Relaxed structures: amorphous Ge41As20Te31Se8

A learned potential made each cell by melting and quenching, and DFT then relaxed it at 0 K.

A cell of the glass, with its volume free (20 As, 41 Ge, 8 Se and 31 Te atoms), relaxed in r2SCAN+rVV10:
100
Lattice="14.2004 0 0 0 14.2004 0 0 0 14.2004" pbc="T T T"
Te 3.187 2.037 0.462
Ge 8.432 0.852 0.628
Te 7.018 5.393 0.73
As 5.046 13.246 0.702
Ge 9.628 6.589 1.249
Ge 5.079 7.005 1.423
Te 10.078 2.743 1.621
Se 5.722 9.258 1.596
Te 9.547 9.177 1.688
Te 0.133 8.288 1.845
Ge 3.374 11.154 2.081
Ge 6.652 0.027 2.281
Te 10.955 12.791 2.393
Te 0.917 12.456 2.689
Te 2.011 5.15 2.828
Ge 2.39 9.032 3.071
Ge 11.182 1.002 3.378
Te 12.402 4.556 3.385
Ge 3.727 6.964 3.467
Te 5.541 2.028 3.588
Ge 13.521 10.329 3.588
As 7.029 12.234 3.695
As 1.471 1.845 3.913
Te 8.404 5.355 3.952
Ge 14.146 6.829 4.222
Ge 9.686 9.344 4.269
Ge 13.207 2.192 4.448
Ge 10.349 11.725 4.733
As 4.764 12.217 4.732
Ge 2.164 3.893 5.087
Te 9.352 1.182 5.233
Ge 10.666 5.39 5.261
Ge 4.535 0.391 5.372
Te 1.136 9.281 5.395
Te 11.555 7.886 5.475
As 8.411 12.98 5.628
Ge 4.647 6.451 5.702
Te 7.521 9.25 5.722
Ge 7.09 6.678 5.786
As 1.486 12.707 5.779
As 2.181 0.828 6.044
As 13.357 13.607 5.977
As 4.412 4.026 6.11
As 12.296 11.415 6.15
Ge 12.994 2.94 6.834
Te 0.628 4.836 6.97
As 5.18 11.955 7.236
As 4.286 8.35 7.254
As 5.933 0.139 7.406
Ge 7.614 3.404 7.424
Ge 11.067 4.314 7.517
Se 7.762 5.884 7.911
Te 2.678 12.054 8.118
Te 13.102 0.718 8.222
Ge 11.021 10.76 8.245
Ge 3.838 4.244 8.515
Se 9.685 2.827 8.693
Te 11.367 6.528 8.816
Ge 14.049 8.27 8.752
Ge 2.42 8.317 8.943
Te 9.965 13.142 9.049
As 5.568 7.726 9.329
Ge 4.705 1 9.381
Te 2.39 2.243 9.357
Te 13.505 10.956 9.48
Te 6.065 3.263 9.725
Ge 3.543 6.284 9.893
As 8.101 11.455 9.963
Se 13.732 4.119 10.344
Te 4.174 9.781 10.363
Se 10.631 8.819 11.175
Ge 12.313 5.874 11.323
Se 0.112 7.761 11.305
As 4.625 13.644 11.29
Te 1.272 13.788 11.285
Ge 12.868 0.424 11.437
As 8.312 0.989 11.394
Ge 7.019 13.082 11.45
Te 9.242 5.028 11.667
Ge 12.892 9.631 11.688
Ge 11.238 12.652 11.746
As 3.488 4.98 12.083
Ge 9.437 10.876 12.079
Ge 1.013 4.126 12.232
Ge 6.643 5.776 12.195
Se 7.301 8.212 12.151
Ge 1.318 1.742 12.874
Ge 9.455 7.319 12.924
As 10.081 0.416 12.967
As 7.124 2.236 13.18
Ge 5.074 0.864 13.271
Ge 5.211 9.608 13.316
Ge 11.677 2.955 13.448
Te 3.306 7.14 13.605
Te 7.083 11.844 13.834
Se 2.618 10.601 13.946
Te 12.685 10.997 13.869
Ge 0.927 12.426 14.067
Te 13.332 0.89 14.173
Te 13.718 4.928 14.194

A cell of the glass, with its volume free (20 As, 41 Ge, 8 Se and 31 Te atoms), relaxed in r2SCAN+rVV10:
100
Lattice="14.183 0 0 0 14.183 0 0 0 14.183" pbc="T T T"
Te 6.316 6.525 0.106
Ge 12.682 4.279 0.518
As 12.14 11.082 0.494
Te 11.279 6.739 0.672
As 7.431 13.41 0.652
As 3.296 3.475 0.962
Te 0.161 0.294 1.122
Te 3.113 7.966 1.082
As 0.255 10.952 1.421
Ge 6.812 11.172 1.392
Ge 10.519 0.89 1.495
As 0.413 8.457 1.731
Ge 8.507 4.698 1.938
Te 8.786 9.69 2.229
Ge 3.044 5.588 2.266
Ge 10.515 11.707 2.305
As 4.799 2.088 2.365
Te 10.721 3.294 2.531
Te 3.216 12.501 2.468
As 8.888 13.614 2.591
Ge 12.45 0.244 2.94
Ge 1.287 2.7 2.992
Ge 6.49 3.742 3.234
Te 0.723 5.362 3.43
Te 12.124 8.521 3.379
Ge 5.43 11.607 3.403
Te 5.276 6.066 3.584
Ge 14.16 11.527 3.857
Te 8.919 6.448 4.006
As 11.915 12.412 4.223
Ge 11.659 6.046 4.355
As 4.456 9.612 4.485
Te 3.385 2.173 4.567
Ge 1.858 13.062 4.746
Te 13.403 1.994 4.768
Ge 13.645 9.549 5.25
Te 6.601 13.043 5.214
Ge 9.911 3.177 5.632
As 1.349 8.006 5.629
Te 7.046 3.068 5.792
As 3.126 11.096 5.927
Te 9.977 0.529 6.081
Ge 6.827 5.846 6.056
Se 6.047 9.074 6.249
Se 9.897 10.228 6.512
As 11.859 6.748 6.807
Ge 12.441 0.638 6.859
As 0.114 6.189 6.878
Se 4.091 5.952 7.131
Ge 12.012 9.181 7.127
Ge 5.007 12.307 7.257
As 2.159 9.467 7.524
Te 13.559 12.571 7.511
Se 4.042 0.296 7.619
Ge 4.344 8.25 7.738
Te 1.689 2.987 7.963
Te 10.925 4.027 8.12
Te 8.527 6.504 8.392
Ge 9.192 10.723 8.716
Te 7.678 12.906 8.761
Ge 12.222 1.988 8.905
Ge 2.767 5.199 9.077
As 0.972 7.026 9.054
As 2.4 13.791 9.28
Ge 7.7 8.794 9.474
Ge 12.805 9.296 9.543
Ge 14.133 3.198 9.904
Se 5.329 8.527 9.916
Ge 12.354 12.655 9.874
As 4.918 2.465 10.004
Se 8.486 2.914 9.993
Te 3.691 11.607 10.007
Se 10.936 0.385 10.141
Ge 7.256 5 10.245
Ge 13.803 5.645 10.529
As 10.948 10.736 10.468
Te 11.576 7.042 10.601
As 4.752 4.728 10.932
Ge 3.125 1.174 11.082
Ge 6.878 1.679 11.286
Ge 7.405 13.393 11.362
Te 0.026 12.622 11.712
Te 8.494 8.779 11.958
Te 1.727 9.41 12.009
Te 1.041 2.35 12.1
Ge 5.205 12.403 12.058
Ge 7.954 6.252 12.315
Ge 3.153 7.228 12.591
Se 11.286 3.718 12.681
Ge 11.619 8.694 12.929
Te 0.714 5.756 12.982
Ge 10.5 0.644 13.106
As 9.03 12.659 13.084
Te 3.773 0.002 13.292
Ge 5.134 4.245 13.503
Ge 14.045 8.265 13.459
Te 7.171 2.571 13.738
Ge 9.588 5.056 13.72
Te 5.177 10.338 13.671
Ge 12.551 13.344 13.662

A cell of the glass, with its volume free (20 As, 41 Ge, 8 Se and 31 Te atoms), relaxed in r2SCAN+rVV10:
100
Lattice="14.3942 0 0 0 14.3942 0 0 0 14.3942" pbc="T T T"
Ge 8.474 1.14 0.029
As 4.181 5.424 0.016
Ge 7.857 9.825 0.099
As 4.011 1.699 0.348
Ge 9.463 4.979 0.371
As 13.833 6.074 0.379
Te 3.004 8.95 0.772
As 0.651 0.835 0.895
Te 11.756 3.546 0.9
Se 6.856 7.819 0.936
As 2.008 2.885 1.334
Se 7.959 3.1 1.255
Ge 8.78 13.705 1.728
Te 11.387 14.236 1.924
Ge 8.591 11.194 2.01
Te 11.023 10.279 2.22
Te 10.463 6.095 2.795
As 13.867 8.587 2.77
Ge 1.841 14.308 2.914
Ge 13.769 6.037 3.042
As 2.108 11.851 3.093
Ge 1.897 8.371 3.158
Ge 10.805 2.202 3.283
Ge 8.739 8.068 3.541
Se 7.638 0.353 3.568
Te 2.231 5.787 3.622
As 14.122 11.806 3.73
Te 6.993 10.791 4.043
Te 3.862 1.17 4.092
Te 13.438 2.691 4.141
Ge 8.555 4.338 4.096
Te 6.814 6.432 4.686
Ge 0.361 0.531 4.809
Ge 11.284 10.342 4.799
As 13.716 9.733 4.97
Ge 8.003 12.947 5.096
Te 3.303 9.15 5.246
As 3.448 11.771 5.163
Te 10.581 12.832 5.572
Te 6.195 2.95 5.733
Te 10.011 8.368 5.946
As 13.915 12.959 5.931
Ge 2.23 1.394 6.133
As 10.255 1.82 6.166
Se 10.057 4.235 6.153
Ge 1.783 6.233 6.36
Te 13.443 6.327 6.392
Ge 13.276 3.707 6.723
Ge 1.785 12.436 6.895
Ge 7.927 1.457 7.072
As 6.832 13.626 7.129
Ge 7.9 6.564 7.156
Te 1.557 3.607 7.38
Ge 6.386 4.581 7.853
As 2.924 14.335 7.992
Te 6.268 8.512 8.057
As 13.376 0.256 8.315
Ge 11.676 2.2 8.287
Ge 9.379 10.219 8.344
Se 11.786 10.844 8.326
Ge 8.344 12.468 8.701
Te 1.602 10.678 8.848
Se 4.313 5.125 9.039
Ge 12.896 8.652 9.135
Te 7.633 2.716 9.399
Ge 10.048 4.029 9.395
Ge 1.093 0.352 9.605
Ge 12.144 12.93 9.644
Te 10.658 7.222 9.813
Te 9.919 14.294 9.817
Ge 5.51 6.97 10.003
Se 6.572 11.789 10.259
Te 13.669 4.933 10.396
Ge 8.54 8.865 10.381
Ge 1.025 12.499 10.647
As 2.03 1.941 11.271
As 13.143 9.654 11.51
Te 7.342 5.879 11.61
Te 4.583 8.687 11.761
As 13.211 12.142 11.77
Te 10.14 3.566 11.989
Ge 14.37 3.071 12.077
Ge 11.732 5.848 12.132
As 1.057 9.285 12.154
Te 12.934 0.868 12.322
Ge 7.342 12.542 12.362
Te 6.777 0.669 12.502
As 2.509 5.694 12.644
Ge 9.531 9.698 12.617
Te 2.836 12.493 12.613
Te 5.063 3.386 13.011
Te 9.879 12.288 12.968
Ge 2.265 0.601 13.398
Ge 5.763 7.004 13.368
Te 11.867 8.994 13.689
Ge 1.222 7.441 13.774
Se 6.023 11.29 13.919
Ge 10.983 1.401 14.017
Ge 0.938 4.282 13.984
Ge 1.11 10.822 14.199

A cell of the glass, with its volume free (20 As, 41 Ge, 8 Se and 31 Te atoms), relaxed in r2SCAN+rVV10:
100
Lattice="14.2396 0 0 0 14.2396 0 0 0 14.2396" pbc="T T T"
Ge 4.525 4.337 0.117
Se 12.307 12.315 0.104
Ge 5.233 1.303 0.417
As 5.56 10.038 0.431
Ge 9.911 12.643 0.827
Se 5.574 6.609 0.858
Ge 0.203 9.13 0.925
Te 1.87 12.525 0.927
Ge 0.658 4.501 1.067
As 12.636 7.476 1.084
Te 0.381 1.828 1.343
Ge 9.018 8.141 1.545
Se 2.337 8.429 1.657
As 7.6 10.239 1.932
Te 6.616 13.736 1.927
Ge 3.585 10.572 1.966
Ge 13.965 11.314 2.031
Ge 3.062 1.578 2.2
Se 11.179 8.99 2.305
Te 3.076 4.332 2.475
Se 11.823 4.338 2.619
As 10.815 13.964 2.801
Ge 6.466 5.562 2.899
Ge 13.699 5.974 2.883
As 6.191 3.139 2.978
As 8.806 6.296 3.171
As 8.531 2.619 3.501
As 6.256 9.286 3.772
Ge 12.411 12.343 3.77
Ge 3.594 12.178 3.974
As 1.234 11.388 4.187
Te 9.157 13.077 4.627
As 0.104 13.436 4.847
Te 3.074 1.199 4.94
Ge 11.414 4.474 4.946
Ge 7.759 7.692 4.854
Ge 4.569 3.484 5.032
Ge 7.635 0.932 5.097
Se 11.474 10.605 5.247
Te 11.979 7.038 5.297
As 9 4.096 5.466
Te 5.76 6.146 5.501
Te 3.14 8.524 5.531
As 6.37 11.025 5.494
As 0.749 9.531 5.733
Ge 11.296 0.749 5.833
Te 13.211 2.946 6.105
As 4.023 10.929 6.089
Ge 5.352 0.264 6.249
Te 2.39 5.099 6.784
Te 9.095 8.271 7.021
Te 9.193 1.983 7.091
Ge 14.192 13.103 7.298
Ge 11.004 11.662 7.379
Te 5.603 2.675 7.519
Ge 7.252 10.052 7.578
Ge 12.881 6.894 7.747
Ge 0.033 4.816 7.765
Ge 0.695 10.749 7.878
As 11.945 13.862 7.998
Te 8.5 12.252 8.235
Te 1.601 0.61 8.416
Ge 3.238 3.49 8.771
Te 4.685 12.493 8.846
Ge 13.406 9.069 8.935
Te 6.83 6.308 9.024
Se 3.462 8.448 9.076
Te 10.837 6.163 9.222
Ge 5.917 8.755 9.308
As 11.133 10.035 9.261
Ge 13.581 1.677 9.402
Ge 2.678 10.789 9.427
As 0.299 3.95 9.995
Te 10.556 2.578 10.438
Te 4.67 5.269 10.55
Te 6.953 1.743 10.702
Ge 12.269 4.564 10.719
Te 11.871 12.128 10.737
Te 0.092 7.653 11.006
Ge 5.58 13.733 11.071
Ge 9.382 14.077 11.174
Ge 3.673 7.832 11.565
Se 5.839 9.168 11.626
Te 2.103 11.27 11.943
Te 7.569 12.144 11.914
Te 13.892 0.773 11.992
Te 9.626 9.456 12.488
Ge 0.157 9.63 12.709
Ge 11.601 2.005 12.77
Ge 12.053 10.501 12.76
Te 2.031 4.738 12.995
Ge 7.174 6.202 13.032
As 4.158 13.765 13.077
Ge 1.85 1.889 13.228
Ge 7.46 1.795 13.37
Te 12.243 4.512 13.362
As 9.708 0.566 13.612
As 9.53 7.136 13.649
Te 8.475 4.078 14.091
Ge 5.919 12.364 14.068

A cell of the glass, with its volume free (20 As, 41 Ge, 8 Se and 31 Te atoms), relaxed in r2SCAN+rVV10:
100
Lattice="14.2334 0 0 0 14.2334 0 0 0 14.2334" pbc="T T T"
As 5.612 0.864 0.046
Ge 2.004 0.327 0.139
As 9.328 0.673 0.114
Te 7.837 4.342 0.139
Ge 9.305 7.861 0.344
Se 10.83 13.045 0.344
Ge 12.659 0.449 0.521
Ge 7.373 13.431 0.482
Se 5.221 7.362 1.029
Ge 10.677 5.938 1.207
Te 2.23 9.821 1.436
As 13.979 3.623 1.834
Ge 0.086 6.11 1.789
Ge 12.102 9.168 1.791
Te 9.533 9.848 2.089
Ge 4.679 1.069 2.327
Ge 4.864 10.833 2.53
As 2.293 0.413 2.552
Te 9.321 1.585 2.623
Te 4.452 3.692 2.623
Ge 10.539 3.956 2.758
Ge 1.888 2.835 2.9
As 2.281 6.315 2.924
As 12.274 6.974 2.863
Te 13.487 11.108 2.923
Te 7.501 12.574 2.927
Se 7.915 6.511 3.327
Ge 2.225 8.619 3.823
As 12.699 3.89 3.932
Se 3.828 12.387 4.193
Ge 5.685 13.989 4.209
Te 13.267 0.119 4.442
Ge 8.475 8.588 4.44
As 11.647 12.305 4.396
Te 4.891 8.84 4.51
Ge 9.267 4.998 4.591
Ge 14.074 8.711 4.937
Ge 11.47 1.941 5.078
As 11.053 8.163 5.073
Ge 1.969 5.32 5.184
Se 1.448 2.968 5.26
Ge 5.149 3.098 5.41
Ge 7.486 4.101 5.989
As 11.04 5.921 6.108
Se 7.001 11.378 6.101
As 8.739 0.307 6.332
Te 4.181 5.316 6.491
Ge 4.478 10.756 6.456
Te 0.655 10.73 6.626
Ge 12.347 11.556 6.662
Te 0.525 6.754 6.813
Ge 6.283 13.88 6.755
As 10.667 9.786 6.966
Ge 8.404 2.419 7.539
Te 12.743 2.845 7.518
Te 7.173 6.333 7.471
Te 2.244 0.14 7.566
Ge 8.763 11.177 7.698
Ge 9.661 6.386 8.102
As 11.93 13.453 8.17
Te 4.223 8.601 8.401
As 9.437 13.405 8.405
Ge 1.444 8.926 8.725
Te 6.168 2.31 8.928
Ge 12.947 5.734 8.929
Ge 10.438 2.724 8.952
Ge 10.504 8.513 9.031
Ge 0.334 1.374 9.118
As 1.942 3.315 9.222
Te 5.768 12.323 9.499
Ge 3.232 13.055 9.548
Te 12.887 8.301 10.028
Te 8.4 9.865 9.965
Te 10.309 4.989 10.256
Te 12.622 12.232 10.354
Te 0.703 5.165 10.647
Ge 4.147 6.171 10.747
Te 2.008 11.067 10.697
Ge 6.55 0.386 10.815
Ge 4.403 9.733 10.923
Te 10.158 1.072 10.958
Ge 0.041 14.121 11.236
As 4.011 0.406 11.267
Ge 2.893 2.579 11.37
Te 6.829 6.863 11.366
Ge 7.176 4.075 11.652
Se 2.926 7.893 12.1
Te 12.58 1.85 12.165
Ge 9.806 11.271 12.223
As 10.523 8.726 12.649
Te 4.534 4.158 12.654
Te 7.279 11.247 13.307
Te 1.221 2.647 13.394
As 3.973 13.47 13.407
Se 12.055 5.342 13.518
As 13.872 6.87 13.614
As 12.747 9.154 13.65
Ge 4.29 9.194 13.895
Te 0.154 12.801 13.854
Ge 7.133 6.805 14.011

A cell of the glass, with its volume free (20 As, 41 Ge, 8 Se and 31 Te atoms), relaxed in r2SCAN+rVV10:
100
Lattice="14.2405 0 0 0 14.2405 0 0 0 14.2405" pbc="T T T"
As 10.146 6.148 0.06
Te 5.587 10.699 0.076
Ge 9.881 8.702 0.248
Te 12.696 3.397 0.607
Ge 8.36 10.793 0.587
Te 10.886 12.869 0.747
Ge 2.219 5.326 0.792
Te 0.136 7.223 0.918
Te 7.512 0.062 1.045
Te 3.12 13.791 1.066
Ge 10.145 1.834 1.274
Se 3.87 7.134 1.407
Ge 6.61 5.454 1.451
Ge 12.161 5.793 1.548
Te 11.696 9.224 2.09
Ge 0.642 2.893 2.2
Ge 12.914 11.958 2.255
Te 8.913 4.064 2.377
Ge 3.736 2.403 2.563
Ge 9.207 13.101 2.754
Ge 5.924 0.992 2.927
Te 14.013 0.357 2.981
Te 7.304 7.563 3.058
As 8.188 10.858 3.175
As 5.426 4.334 3.538
Ge 0.524 7.75 3.529
Te 1.412 10.277 3.605
Te 10.081 1.063 3.996
As 2.341 6.157 4.02
Ge 7.3 2.73 4.074
Ge 11.796 5.481 4.074
As 10.099 9.608 4.126
Ge 2.14 13.515 4.105
Te 5.528 13.042 4.292
As 13.722 3.842 4.405
Ge 4.088 9.949 4.368
Se 2.769 1.772 4.773
Ge 5.923 6.352 4.885
As 12.743 7.676 4.927
Te 11.492 11.738 5.031
Ge 12.547 0.276 5.268
As 3.796 7.558 5.366
Ge 4.463 3.306 5.782
Ge 1.101 5.011 5.788
Ge 13.942 10.638 5.916
Te 9.239 5.359 6.063
As 12.609 2.655 6.255
Te 0.8 13.061 6.499
Te 6.667 2.124 6.696
Ge 13.927 6.678 6.841
As 7.602 8.581 6.928
Te 3.81 10.905 6.939
Ge 5.353 13.533 6.951
As 6.957 6.19 7.162
As 0.417 2.014 7.554
As 2.702 4.469 7.59
Ge 3.087 6.934 7.663
Se 7.494 12.277 7.763
Se 9.807 0.968 7.98
Se 1.126 8.247 7.952
Ge 5.651 9.454 8.174
Ge 10.305 4.904 8.399
Te 11.542 8.963 8.52
Ge 12.222 6.426 8.621
As 13.111 0.565 8.852
Te 2.88 0.583 9.048
Ge 9.008 8.635 9.037
As 0.851 3.968 9.197
Se 4.641 7.566 9.309
Ge 8.348 13.905 9.522
Ge 10.32 2.656 9.553
As 4.988 3.958 9.844
Ge 6.507 11.126 9.768
Ge 6.506 1.713 10.019
Te 0.785 11.317 10.067
Ge 4.509 12.624 10.125
Te 8.846 6.224 10.202
Ge 0.704 13.884 10.223
Ge 2.837 2.875 10.337
As 12.63 2.344 10.483
Te 10.094 12.097 10.608
Se 12.93 5.85 10.878
As 8.415 10.135 10.94
Te 8.582 2.686 11.51
Ge 2.929 11.345 11.635
Te 5.464 0.055 12.039
Ge 11.002 6.731 11.991
Ge 4.751 4.972 12.058
Te 2.469 8.803 12.173
Te 2.186 5.492 12.31
Te 11.864 0.692 12.364
Te 11.448 9.229 12.4
Ge 3.513 1.847 12.496
Te 6.343 7.027 12.514
Ge 0.124 14.176 12.637
Ge 4.528 8.419 13.75
Se 5.029 3.291 13.775
Te 14.057 11.795 13.759
As 1.669 1.307 14.05
As 2.401 11.414 14.094
